Relaxed structures from a DFT study of the reaction SiH2* → SiH* + H* (decomposition of an adsorbed fragment; the group's H moves to a surface Si atom that is bonded to its site) bridging neighbouring atoms of two dimers in one row (Si and Si) on otherwise clean Si(001)-2×1, strained by −1.5% in its plane

They can include metastable forms and reference structures, such as a clean host or a free molecule. Learned potentials proposed many of the starting structures, and made any amorphous part.

A slab (H34Si113), relaxed in r2SCAN+rVV10 with the first 64 atoms held:
147
Lattice="15.1441 0 0 0 15.1441 0 0 0 25" pbc="T T F"
H 1.893 0.771 6
H 5.679 0.771 6
H 9.465 0.771 6
H 13.251 0.771 6
H 1.893 3.015 6
H 5.679 3.015 6
H 9.465 3.015 6
H 13.251 3.015 6
H 1.893 4.557 6
H 5.679 4.557 6
H 9.465 4.557 6
H 13.251 4.557 6
H 1.893 6.801 6
H 5.679 6.801 6
H 9.465 6.801 6
H 13.251 6.801 6
H 1.893 8.343 6
H 5.679 8.343 6
H 9.465 8.343 6
H 13.251 8.343 6
H 1.893 10.587 6
H 5.679 10.587 6
H 9.465 10.587 6
H 13.251 10.587 6
H 1.893 12.129 6
H 5.679 12.129 6
H 9.465 12.129 6
H 13.251 12.129 6
H 1.893 14.373 6
H 5.679 14.373 6
H 9.465 14.373 6
H 13.251 14.373 6
Si 1.893 1.893 6.98
Si 5.679 1.893 6.98
Si 9.465 1.893 6.98
Si 13.251 1.893 6.98
Si 1.893 5.679 6.98
Si 5.679 5.679 6.98
Si 9.465 5.679 6.98
Si 13.251 5.679 6.98
Si 1.893 9.465 6.98
Si 5.679 9.465 6.98
Si 9.465 9.465 6.98
Si 13.251 9.465 6.98
Si 1.893 13.251 6.98
Si 5.679 13.251 6.98
Si 9.465 13.251 6.98
Si 13.251 13.251 6.98
Si 0 1.893 8.354
Si 3.786 1.893 8.354
Si 7.572 1.893 8.354
Si 11.358 1.893 8.354
Si 0 5.679 8.354
Si 3.786 5.679 8.354
Si 7.572 5.679 8.354
Si 11.358 5.679 8.354
Si 0 9.465 8.354
Si 3.786 9.465 8.354
Si 7.572 9.465 8.354
Si 11.358 9.465 8.354
Si 0 13.251 8.354
Si 3.786 13.251 8.354
Si 7.572 13.251 8.354
Si 11.358 13.251 8.354
Si 15.083 0.001 9.719
Si 3.847 3.789 9.732
Si 7.551 3.786 9.734
Si 15.107 3.787 9.734
Si 3.805 7.564 9.717
Si 7.534 7.577 9.731
Si 11.407 7.561 9.711
Si 15.098 7.568 9.719
Si 3.839 11.366 9.712
Si 7.548 11.36 9.715
Si 11.431 11.37 9.709
Si 15.13 11.358 9.723
Si 3.81 15.142 9.731
Si 7.511 15.138 9.734
Si 11.356 15.136 9.738
Si 11.389 3.793 9.75
Si 1.865 0.004 10.999
Si 1.91 3.788 11
Si 9.487 7.544 10.989
Si 1.876 7.57 11.004
Si 1.921 11.358 11.001
Si 9.501 11.388 10.965
Si 9.424 15.127 11.047
Si 9.459 3.816 11.059
Si 13.222 0.01 11.18
Si 5.708 3.794 11.207
Si 13.256 3.796 11.214
Si 13.25 7.547 11.182
Si 5.652 7.55 11.17
Si 13.278 11.348 11.183
Si 5.69 11.376 11.168
Si 5.656 15.14 11.211
Si 9.585 9.487 12.242
Si 1.883 1.895 12.346
Si 1.919 9.465 12.347
Si 1.884 13.254 12.341
Si 9.439 1.892 12.373
Si 1.883 5.677 12.351
Si 9.457 5.716 12.425
Si 9.371 13.207 12.402
Si 5.651 9.461 12.529
Si 5.673 1.897 12.624
Si 13.238 1.887 12.621
Si 5.688 5.69 12.638
Si 13.21 5.683 12.648
Si 13.296 9.447 12.58
Si 5.672 13.242 12.635
Si 13.281 13.253 12.577
Si 7.73 9.445 13.57
Si 11.29 13.23 13.846
Si 0.088 1.783 13.891
Si 7.653 1.799 13.917
Si 3.678 2.009 13.891
Si 11.246 1.979 13.907
Si 3.684 5.564 13.885
Si 11.214 5.708 13.941
Si 0.081 5.796 13.89
Si 11.341 9.249 13.869
Si 0.12 9.339 13.881
Si 3.717 9.576 13.89
Si 3.673 13.139 13.886
Si 0.098 13.367 13.894
Si 7.642 5.828 13.993
Si 7.62 13.261 13.995
Si 2.788 0.003 14.63
Si 10.267 0.008 14.65
Si 0.978 3.793 14.63
Si 2.81 7.573 14.627
Si 10.452 11.224 14.599
Si 0.987 11.352 14.621
Si 8.564 3.802 14.69
Si 8.409 7.799 15.103
Si 8.14 11.19 15.081
Si 10.78 3.812 15.317
Si 0.574 0.004 15.392
Si 3.193 3.789 15.39
Si 10.811 7.549 15.386
Si 0.596 7.57 15.39
Si 3.201 11.357 15.382
Si 8.075 15.128 15.4
H 6.003 9.431 16.486
Si 7.493 9.43 16.598
H 7.851 9.502 18.043

A slab (H36Si113), relaxed in r2SCAN+rVV10 with the first 64 atoms held:
149
Lattice="15.1441 0 0 0 15.1441 0 0 0 25" pbc="T T F"
H 1.893 0.771 6
H 5.679 0.771 6
H 9.465 0.771 6
H 13.251 0.771 6
H 1.893 3.015 6
H 5.679 3.015 6
H 9.465 3.015 6
H 13.251 3.015 6
H 1.893 4.557 6
H 5.679 4.557 6
H 9.465 4.557 6
H 13.251 4.557 6
H 1.893 6.801 6
H 5.679 6.801 6
H 9.465 6.801 6
H 13.251 6.801 6
H 1.893 8.343 6
H 5.679 8.343 6
H 9.465 8.343 6
H 13.251 8.343 6
H 1.893 10.587 6
H 5.679 10.587 6
H 9.465 10.587 6
H 13.251 10.587 6
H 1.893 12.129 6
H 5.679 12.129 6
H 9.465 12.129 6
H 13.251 12.129 6
H 1.893 14.373 6
H 5.679 14.373 6
H 9.465 14.373 6
H 13.251 14.373 6
Si 1.893 1.893 6.98
Si 5.679 1.893 6.98
Si 9.465 1.893 6.98
Si 13.251 1.893 6.98
Si 1.893 5.679 6.98
Si 5.679 5.679 6.98
Si 9.465 5.679 6.98
Si 13.251 5.679 6.98
Si 1.893 9.465 6.98
Si 5.679 9.465 6.98
Si 9.465 9.465 6.98
Si 13.251 9.465 6.98
Si 1.893 13.251 6.98
Si 5.679 13.251 6.98
Si 9.465 13.251 6.98
Si 13.251 13.251 6.98
Si 0 1.893 8.354
Si 3.786 1.893 8.354
Si 7.572 1.893 8.354
Si 11.358 1.893 8.354
Si 0 5.679 8.354
Si 3.786 5.679 8.354
Si 7.572 5.679 8.354
Si 11.358 5.679 8.354
Si 0 9.465 8.354
Si 3.786 9.465 8.354
Si 7.572 9.465 8.354
Si 11.358 9.465 8.354
Si 0 13.251 8.354
Si 3.786 13.251 8.354
Si 7.572 13.251 8.354
Si 11.358 13.251 8.354
Si 15.076 0.001 9.725
Si 3.846 3.788 9.731
Si 7.553 3.788 9.735
Si 11.392 3.794 9.747
Si 15.11 3.787 9.731
Si 3.802 7.566 9.718
Si 7.519 7.57 9.718
Si 11.403 7.558 9.707
Si 15.092 7.569 9.721
Si 3.843 11.366 9.714
Si 7.551 11.362 9.716
Si 11.436 11.37 9.708
Si 15.134 11.36 9.723
Si 3.811 15.141 9.736
Si 7.515 15.141 9.739
Si 11.354 15.138 9.742
Si 1.863 0.003 11
Si 1.91 3.787 11
Si 9.468 7.533 10.961
Si 1.872 7.574 11.003
Si 1.925 11.362 11.003
Si 9.505 11.392 10.96
Si 9.464 3.807 11.057
Si 9.423 15.116 11.058
Si 13.214 0.005 11.193
Si 5.708 3.787 11.205
Si 13.26 3.793 11.209
Si 5.651 7.557 11.171
Si 13.24 7.558 11.185
Si 5.694 11.381 11.171
Si 13.286 11.363 11.183
Si 5.66 15.135 11.217
Si 9.582 9.463 12.189
Si 1.884 1.896 12.347
Si 1.881 5.679 12.346
Si 1.922 9.468 12.348
Si 1.885 13.255 12.347
Si 9.448 1.889 12.376
Si 9.444 5.716 12.411
Si 9.396 13.205 12.409
Si 5.665 9.469 12.534
Si 5.675 1.894 12.628
Si 13.235 1.892 12.625
Si 5.672 5.687 12.626
Si 13.224 5.684 12.638
Si 13.296 9.462 12.579
Si 5.69 13.239 12.65
Si 13.25 13.252 12.606
Si 7.76 9.474 13.557
Si 11.287 9.459 13.787
Si 0.088 1.783 13.891
Si 7.657 1.786 13.923
Si 3.678 2.006 13.892
Si 11.246 2.002 13.917
Si 3.677 5.563 13.886
Si 11.22 5.639 13.923
Si 0.086 5.796 13.891
Si 0.12 9.351 13.879
Si 3.723 9.581 13.891
Si 3.681 13.14 13.889
Si 11.251 13.197 13.873
Si 0.09 13.366 13.893
Si 7.625 5.794 13.975
Si 7.651 13.24 14.006
Si 2.788 -0.001 14.632
Si 0.98 3.79 14.63
Si 2.812 7.579 14.624
Si 0.993 11.36 14.624
Si 10.317 0.017 14.667
Si 8.569 3.785 14.69
Si 10.68 7.612 15.077
Si 8.289 7.792 15.099
Si 8.229 11.178 15.088
Si 10.622 11.288 15.083
Si 0.573 0.003 15.39
Si 3.195 3.787 15.391
Si 10.783 3.809 15.374
Si 0.598 7.577 15.385
Si 3.207 11.359 15.386
Si 8.115 15.121 15.394
H 11.231 7.688 16.462
H 5.959 9.446 16.468
H 11.206 11.263 16.456
Si 7.447 9.472 16.59
H 7.797 9.471 18.038

A slab (H34Si113), relaxed in r2SCAN+rVV10 with the first 64 atoms held:
147
Lattice="15.1441 0 0 0 15.1441 0 0 0 25" pbc="T T F"
H 1.893 0.771 6
H 5.679 0.771 6
H 9.465 0.771 6
H 13.251 0.771 6
H 1.893 3.015 6
H 5.679 3.015 6
H 9.465 3.015 6
H 13.251 3.015 6
H 1.893 4.557 6
H 5.679 4.557 6
H 9.465 4.557 6
H 13.251 4.557 6
H 1.893 6.801 6
H 5.679 6.801 6
H 9.465 6.801 6
H 13.251 6.801 6
H 1.893 8.343 6
H 5.679 8.343 6
H 9.465 8.343 6
H 13.251 8.343 6
H 1.893 10.587 6
H 5.679 10.587 6
H 9.465 10.587 6
H 13.251 10.587 6
H 1.893 12.129 6
H 5.679 12.129 6
H 9.465 12.129 6
H 13.251 12.129 6
H 1.893 14.373 6
H 5.679 14.373 6
H 9.465 14.373 6
H 13.251 14.373 6
Si 1.893 1.893 6.98
Si 5.679 1.893 6.98
Si 9.465 1.893 6.98
Si 13.251 1.893 6.98
Si 1.893 5.679 6.98
Si 5.679 5.679 6.98
Si 9.465 5.679 6.98
Si 13.251 5.679 6.98
Si 1.893 9.465 6.98
Si 5.679 9.465 6.98
Si 9.465 9.465 6.98
Si 13.251 9.465 6.98
Si 1.893 13.251 6.98
Si 5.679 13.251 6.98
Si 9.465 13.251 6.98
Si 13.251 13.251 6.98
Si 0 1.893 8.354
Si 3.786 1.893 8.354
Si 7.572 1.893 8.354
Si 11.358 1.893 8.354
Si 0 5.679 8.354
Si 3.786 5.679 8.354
Si 7.572 5.679 8.354
Si 11.358 5.679 8.354
Si 0 9.465 8.354
Si 3.786 9.465 8.354
Si 7.572 9.465 8.354
Si 11.358 9.465 8.354
Si 0 13.251 8.354
Si 3.786 13.251 8.354
Si 7.572 13.251 8.354
Si 11.358 13.251 8.354
Si 15.077 0.001 9.724
Si 3.844 3.787 9.73
Si 7.55 3.789 9.733
Si 11.39 3.794 9.748
Si 15.111 3.786 9.73
Si 3.802 7.565 9.716
Si 7.523 7.571 9.722
Si 11.402 7.558 9.708
Si 15.093 7.568 9.721
Si 3.844 11.366 9.713
Si 7.556 11.362 9.72
Si 11.435 11.37 9.709
Si 15.135 11.36 9.723
Si 3.81 15.142 9.735
Si 7.512 15.141 9.736
Si 11.352 15.137 9.742
Si 1.863 0.002 11
Si 1.909 3.785 11
Si 9.472 7.537 10.97
Si 1.874 7.573 11.003
Si 1.926 11.36 11.002
Si 9.51 11.397 10.973
Si 9.459 3.81 11.056
Si 9.419 15.116 11.054
Si 13.215 0.005 11.19
Si 5.705 3.786 11.203
Si 13.261 3.789 11.206
Si 5.649 7.556 11.169
Si 13.241 7.556 11.184
Si 5.694 11.383 11.17
Si 13.287 11.363 11.181
Si 5.658 15.134 11.216
Si 9.581 9.466 12.204
Si 1.883 1.894 12.347
Si 1.882 5.678 12.345
Si 1.923 9.467 12.348
Si 1.887 13.254 12.346
Si 9.442 1.891 12.367
Si 9.442 5.718 12.418
Si 9.395 13.211 12.423
Si 5.658 9.469 12.529
Si 5.673 1.893 12.626
Si 13.235 1.89 12.623
Si 5.67 5.685 12.624
Si 13.231 5.68 12.633
Si 13.306 9.461 12.575
Si 13.26 13.253 12.602
Si 5.69 13.24 12.65
Si 7.746 9.475 13.556
Si 11.31 9.457 13.797
Si 0.087 1.781 13.892
Si 7.654 1.783 13.918
Si 3.677 2.007 13.892
Si 11.241 1.992 13.902
Si 3.676 5.563 13.885
Si 11.233 5.613 13.919
Si 0.089 5.795 13.892
Si 0.125 9.35 13.881
Si 3.722 9.581 13.892
Si 3.681 13.14 13.889
Si 11.269 13.203 13.879
Si 0.095 13.366 13.894
Si 7.62 5.794 13.976
Si 7.645 13.244 14.012
Si 2.789 0 14.634
Si 0.98 3.788 14.631
Si 2.812 7.579 14.625
Si 0.994 11.36 14.626
Si 10.314 0.01 14.663
Si 8.564 3.782 14.684
Si 10.659 7.594 15.012
Si 10.601 11.295 15.032
Si 8.283 7.792 15.097
Si 8.215 11.18 15.088
Si 0.574 0.003 15.393
Si 3.195 3.787 15.392
Si 10.779 3.79 15.367
Si 0.598 7.575 15.387
Si 3.209 11.36 15.387
Si 8.113 15.125 15.399
H 5.969 9.439 16.483
Si 7.458 9.47 16.599
H 7.817 9.47 18.045

A slab (H36Si113), relaxed in r2SCAN+rVV10 with the first 64 atoms held:
149
Lattice="15.1441 0 0 0 15.1441 0 0 0 25" pbc="T T F"
H 1.893 0.771 6
H 5.679 0.771 6
H 9.465 0.771 6
H 13.251 0.771 6
H 1.893 3.015 6
H 5.679 3.015 6
H 9.465 3.015 6
H 13.251 3.015 6
H 1.893 4.557 6
H 5.679 4.557 6
H 9.465 4.557 6
H 13.251 4.557 6
H 1.893 6.801 6
H 5.679 6.801 6
H 9.465 6.801 6
H 13.251 6.801 6
H 1.893 8.343 6
H 5.679 8.343 6
H 9.465 8.343 6
H 13.251 8.343 6
H 1.893 10.587 6
H 5.679 10.587 6
H 9.465 10.587 6
H 13.251 10.587 6
H 1.893 12.129 6
H 5.679 12.129 6
H 9.465 12.129 6
H 13.251 12.129 6
H 1.893 14.373 6
H 5.679 14.373 6
H 9.465 14.373 6
H 13.251 14.373 6
Si 1.893 1.893 6.98
Si 5.679 1.893 6.98
Si 9.465 1.893 6.98
Si 13.251 1.893 6.98
Si 1.893 5.679 6.98
Si 5.679 5.679 6.98
Si 9.465 5.679 6.98
Si 13.251 5.679 6.98
Si 1.893 9.465 6.98
Si 5.679 9.465 6.98
Si 9.465 9.465 6.98
Si 13.251 9.465 6.98
Si 1.893 13.251 6.98
Si 5.679 13.251 6.98
Si 9.465 13.251 6.98
Si 13.251 13.251 6.98
Si 0 1.893 8.354
Si 3.786 1.893 8.354
Si 7.572 1.893 8.354
Si 11.358 1.893 8.354
Si 0 5.679 8.354
Si 3.786 5.679 8.354
Si 7.572 5.679 8.354
Si 11.358 5.679 8.354
Si 0 9.465 8.354
Si 3.786 9.465 8.354
Si 7.572 9.465 8.354
Si 11.358 9.465 8.354
Si 0 13.251 8.354
Si 3.786 13.251 8.354
Si 7.572 13.251 8.354
Si 11.358 13.251 8.354
Si 15.076 0.001 9.725
Si 3.846 3.788 9.731
Si 7.553 3.788 9.735
Si 11.392 3.794 9.747
Si 15.11 3.787 9.731
Si 3.802 7.566 9.718
Si 7.519 7.57 9.718
Si 11.403 7.558 9.707
Si 15.092 7.569 9.721
Si 3.843 11.366 9.714
Si 7.551 11.362 9.716
Si 11.436 11.37 9.708
Si 15.134 11.36 9.723
Si 3.811 15.141 9.736
Si 7.514 15.141 9.739
Si 11.353 15.138 9.742
Si 1.863 0.002 11.001
Si 1.911 3.786 11
Si 9.468 7.534 10.961
Si 1.873 7.572 11.003
Si 1.925 11.36 11.003
Si 9.505 11.391 10.96
Si 9.464 3.807 11.057
Si 9.423 15.116 11.057
Si 13.214 0.005 11.193
Si 5.708 3.787 11.205
Si 13.26 3.793 11.209
Si 5.651 7.558 11.171
Si 13.24 7.559 11.185
Si 5.694 11.381 11.171
Si 13.286 11.363 11.183
Si 5.66 15.135 11.217
Si 9.583 9.463 12.189
Si 1.884 1.894 12.347
Si 1.881 5.678 12.346
Si 1.922 9.466 12.348
Si 1.883 13.254 12.347
Si 9.448 1.889 12.376
Si 9.445 5.716 12.411
Si 9.396 13.204 12.408
Si 5.664 9.469 12.534
Si 5.675 1.894 12.628
Si 13.235 1.892 12.625
Si 5.672 5.688 12.626
Si 13.224 5.684 12.637
Si 13.296 9.462 12.579
Si 5.689 13.239 12.65
Si 13.25 13.253 12.606
Si 7.76 9.474 13.557
Si 11.287 9.46 13.787
Si 0.087 1.784 13.892
Si 7.657 1.786 13.922
Si 3.678 2.009 13.893
Si 11.247 2.002 13.918
Si 3.676 5.564 13.885
Si 11.221 5.641 13.923
Si 0.086 5.797 13.892
Si 0.12 9.352 13.879
Si 3.723 9.582 13.892
Si 3.68 13.14 13.888
Si 11.249 13.198 13.872
Si 0.089 13.367 13.894
Si 7.625 5.795 13.974
Si 7.651 13.239 14.005
Si 2.787 0.001 14.63
Si 0.979 3.791 14.631
Si 2.811 7.58 14.624
Si 0.992 11.362 14.625
Si 10.315 0.018 14.666
Si 8.571 3.785 14.688
Si 10.679 7.613 15.077
Si 8.289 7.793 15.099
Si 8.229 11.178 15.088
Si 10.622 11.289 15.083
Si 0.573 0.004 15.391
Si 3.194 3.789 15.392
Si 10.784 3.81 15.374
Si 0.597 7.578 15.385
Si 3.207 11.361 15.386
Si 8.113 15.121 15.393
H 11.231 7.689 16.462
H 5.958 9.447 16.466
H 11.208 11.265 16.455
Si 7.445 9.473 16.589
H 7.794 9.472 18.038

A slab (H34Si113), relaxed in r2SCAN+rVV10 with the first 64 atoms held:
147
Lattice="15.1441 0 0 0 15.1441 0 0 0 25" pbc="T T F"
H 1.893 0.771 6
H 5.679 0.771 6
H 9.465 0.771 6
H 13.251 0.771 6
H 1.893 3.015 6
H 5.679 3.015 6
H 9.465 3.015 6
H 13.251 3.015 6
H 1.893 4.557 6
H 5.679 4.557 6
H 9.465 4.557 6
H 13.251 4.557 6
H 1.893 6.801 6
H 5.679 6.801 6
H 9.465 6.801 6
H 13.251 6.801 6
H 1.893 8.343 6
H 5.679 8.343 6
H 9.465 8.343 6
H 13.251 8.343 6
H 1.893 10.587 6
H 5.679 10.587 6
H 9.465 10.587 6
H 13.251 10.587 6
H 1.893 12.129 6
H 5.679 12.129 6
H 9.465 12.129 6
H 13.251 12.129 6
H 1.893 14.373 6
H 5.679 14.373 6
H 9.465 14.373 6
H 13.251 14.373 6
Si 1.893 1.893 6.98
Si 5.679 1.893 6.98
Si 9.465 1.893 6.98
Si 13.251 1.893 6.98
Si 1.893 5.679 6.98
Si 5.679 5.679 6.98
Si 9.465 5.679 6.98
Si 13.251 5.679 6.98
Si 1.893 9.465 6.98
Si 5.679 9.465 6.98
Si 9.465 9.465 6.98
Si 13.251 9.465 6.98
Si 1.893 13.251 6.98
Si 5.679 13.251 6.98
Si 9.465 13.251 6.98
Si 13.251 13.251 6.98
Si 0 1.893 8.354
Si 3.786 1.893 8.354
Si 7.572 1.893 8.354
Si 11.358 1.893 8.354
Si 0 5.679 8.354
Si 3.786 5.679 8.354
Si 7.572 5.679 8.354
Si 11.358 5.679 8.354
Si 0 9.465 8.354
Si 3.786 9.465 8.354
Si 7.572 9.465 8.354
Si 11.358 9.465 8.354
Si 0 13.251 8.354
Si 3.786 13.251 8.354
Si 7.572 13.251 8.354
Si 11.358 13.251 8.354
Si 15.078 0.001 9.725
Si 3.845 3.787 9.73
Si 7.551 3.788 9.733
Si 11.392 3.794 9.747
Si 15.11 3.787 9.73
Si 3.8 7.565 9.716
Si 7.518 7.57 9.717
Si 11.401 7.558 9.707
Si 15.091 7.569 9.722
Si 3.844 11.366 9.714
Si 7.558 11.362 9.72
Si 11.436 11.371 9.709
Si 15.135 11.36 9.724
Si 3.81 15.142 9.734
Si 7.514 15.14 9.738
Si 11.353 15.137 9.743
Si 1.864 0.001 11.001
Si 1.909 3.785 10.999
Si 9.466 7.534 10.96
Si 1.871 7.572 11.004
Si 1.927 11.359 11.004
Si 9.512 11.394 10.972
Si 9.461 3.808 11.055
Si 9.422 15.115 11.058
Si 13.216 0.007 11.191
Si 5.706 3.786 11.203
Si 13.26 3.792 11.207
Si 5.648 7.556 11.167
Si 13.238 7.559 11.187
Si 5.696 11.381 11.17
Si 13.286 11.363 11.185
Si 5.659 15.136 11.214
Si 9.582 9.46 12.195
Si 1.884 1.894 12.347
Si 1.88 5.677 12.346
Si 1.889 13.253 12.347
Si 9.446 1.89 12.372
Si 9.443 5.716 12.409
Si 1.924 9.465 12.35
Si 9.4 13.208 12.424
Si 5.662 9.466 12.53
Si 5.675 1.894 12.626
Si 13.236 1.893 12.624
Si 5.668 5.686 12.622
Si 13.225 5.683 12.636
Si 13.297 9.462 12.584
Si 5.689 13.242 12.646
Si 13.263 13.255 12.603
Si 7.753 9.47 13.555
Si 11.289 9.452 13.8
Si 0.088 1.783 13.891
Si 7.657 1.783 13.92
Si 3.679 2.007 13.891
Si 11.245 2.003 13.91
Si 3.675 5.563 13.884
Si 11.221 5.633 13.92
Si 0.086 5.796 13.892
Si 0.123 9.352 13.883
Si 3.727 9.578 13.894
Si 3.684 13.139 13.889
Si 11.273 13.212 13.882
Si 0.098 13.366 13.896
Si 7.62 5.789 13.968
Si 7.643 13.253 14.006
Si 2.792 0 14.633
Si 0.98 3.79 14.631
Si 2.812 7.579 14.625
Si 0.999 11.36 14.63
Si 10.318 0.02 14.666
Si 8.57 3.782 14.685
Si 10.603 11.302 15.034
Si 10.681 7.599 15.083
Si 8.281 7.789 15.091
Si 8.211 11.185 15.072
Si 0.577 0.004 15.392
Si 3.195 3.787 15.391
Si 10.784 3.806 15.373
Si 0.597 7.576 15.386
Si 3.217 11.358 15.388
Si 8.115 15.126 15.401
H 11.221 7.666 16.472
Si 7.504 9.474 16.553
H 7.664 9.475 18.042

A slab (H34Si113), relaxed in r2SCAN+rVV10 with the first 64 atoms held:
147
Lattice="15.1441 0 0 0 15.1441 0 0 0 25" pbc="T T F"
H 1.893 0.771 6
H 5.679 0.771 6
H 9.465 0.771 6
H 13.251 0.771 6
H 1.893 3.015 6
H 5.679 3.015 6
H 9.465 3.015 6
H 13.251 3.015 6
H 1.893 4.557 6
H 5.679 4.557 6
H 9.465 4.557 6
H 13.251 4.557 6
H 1.893 6.801 6
H 5.679 6.801 6
H 9.465 6.801 6
H 13.251 6.801 6
H 1.893 8.343 6
H 5.679 8.343 6
H 9.465 8.343 6
H 13.251 8.343 6
H 1.893 10.587 6
H 5.679 10.587 6
H 9.465 10.587 6
H 13.251 10.587 6
H 1.893 12.129 6
H 5.679 12.129 6
H 9.465 12.129 6
H 13.251 12.129 6
H 1.893 14.373 6
H 5.679 14.373 6
H 9.465 14.373 6
H 13.251 14.373 6
Si 1.893 1.893 6.98
Si 5.679 1.893 6.98
Si 9.465 1.893 6.98
Si 13.251 1.893 6.98
Si 1.893 5.679 6.98
Si 5.679 5.679 6.98
Si 9.465 5.679 6.98
Si 13.251 5.679 6.98
Si 1.893 9.465 6.98
Si 5.679 9.465 6.98
Si 9.465 9.465 6.98
Si 13.251 9.465 6.98
Si 1.893 13.251 6.98
Si 5.679 13.251 6.98
Si 9.465 13.251 6.98
Si 13.251 13.251 6.98
Si 0 1.893 8.354
Si 3.786 1.893 8.354
Si 7.572 1.893 8.354
Si 11.358 1.893 8.354
Si 0 5.679 8.354
Si 3.786 5.679 8.354
Si 7.572 5.679 8.354
Si 11.358 5.679 8.354
Si 0 9.465 8.354
Si 3.786 9.465 8.354
Si 7.572 9.465 8.354
Si 11.358 9.465 8.354
Si 0 13.251 8.354
Si 3.786 13.251 8.354
Si 7.572 13.251 8.354
Si 11.358 13.251 8.354
Si 3.818 0 9.733
Si 15.091 0 9.717
Si 3.848 3.788 9.73
Si 7.543 3.787 9.728
Si 11.39 3.792 9.74
Si 15.116 3.787 9.731
Si 3.809 7.565 9.719
Si 7.538 7.57 9.733
Si 11.403 7.569 9.717
Si 15.098 7.571 9.718
Si 3.828 11.366 9.708
Si 7.55 11.359 9.717
Si 11.416 11.361 9.724
Si 15.117 11.359 9.727
Si 7.519 15.142 9.735
Si 11.367 15.137 9.731
Si 1.871 0.003 10.999
Si 1.915 3.787 11.002
Si 9.458 3.801 11.035
Si 9.482 7.543 11.006
Si 1.877 7.57 11.002
Si 1.912 11.36 10.999
Si 9.484 11.351 10.998
Si 9.44 15.121 11.037
Si 5.665 0.011 11.215
Si 13.231 0 11.172
Si 5.703 3.792 11.208
Si 13.259 3.798 11.196
Si 5.659 7.546 11.174
Si 13.252 7.57 11.182
Si 5.682 11.386 11.154
Si 13.27 11.354 11.198
Si 1.892 1.893 12.348
Si 9.615 9.446 12.302
Si 1.909 9.467 12.342
Si 1.884 13.253 12.342
Si 9.397 1.889 12.354
Si 1.892 5.679 12.351
Si 9.441 5.689 12.409
Si 9.414 13.211 12.383
Si 5.621 9.474 12.51
Si 5.697 1.905 12.642
Si 13.265 1.889 12.59
Si 5.696 5.687 12.645
Si 13.242 5.687 12.618
Si 13.274 9.456 12.607
Si 5.669 13.247 12.622
Si 13.258 13.262 12.598
Si 7.684 9.475 13.597
Si 0.095 1.781 13.889
Si 7.683 1.918 13.936
Si 11.268 1.91 13.852
Si 3.689 2.013 13.892
Si 3.691 5.563 13.89
Si 0.092 5.803 13.889
Si 11.267 5.827 13.917
Si 0.115 9.35 13.88
Si 11.305 9.358 13.894
Si 3.704 9.584 13.888
Si 3.676 13.145 13.884
Si 11.261 13.214 13.863
Si 7.64 13.308 13.942
Si 0.093 13.37 13.891
Si 7.672 5.654 13.969
Si 2.794 0.01 14.63
Si 0.974 3.794 14.627
Si 10.293 3.859 14.641
Si 2.813 7.574 14.623
Si 0.989 11.361 14.621
Si 10.236 -0.001 14.651
Si 8.5 7.641 14.98
Si 8.313 11.301 14.999
Si 10.696 11.29 15.069
Si 0.577 0.004 15.393
Si 8.046 0.031 15.355
Si 3.187 3.789 15.389
Si 8.1 3.78 15.366
Si 0.6 7.58 15.388
Si 10.854 7.607 15.416
Si 3.206 11.365 15.385
H 5.939 9.404 15.983
Si 7.44 9.416 16.077
H 11.174 11.328 16.48
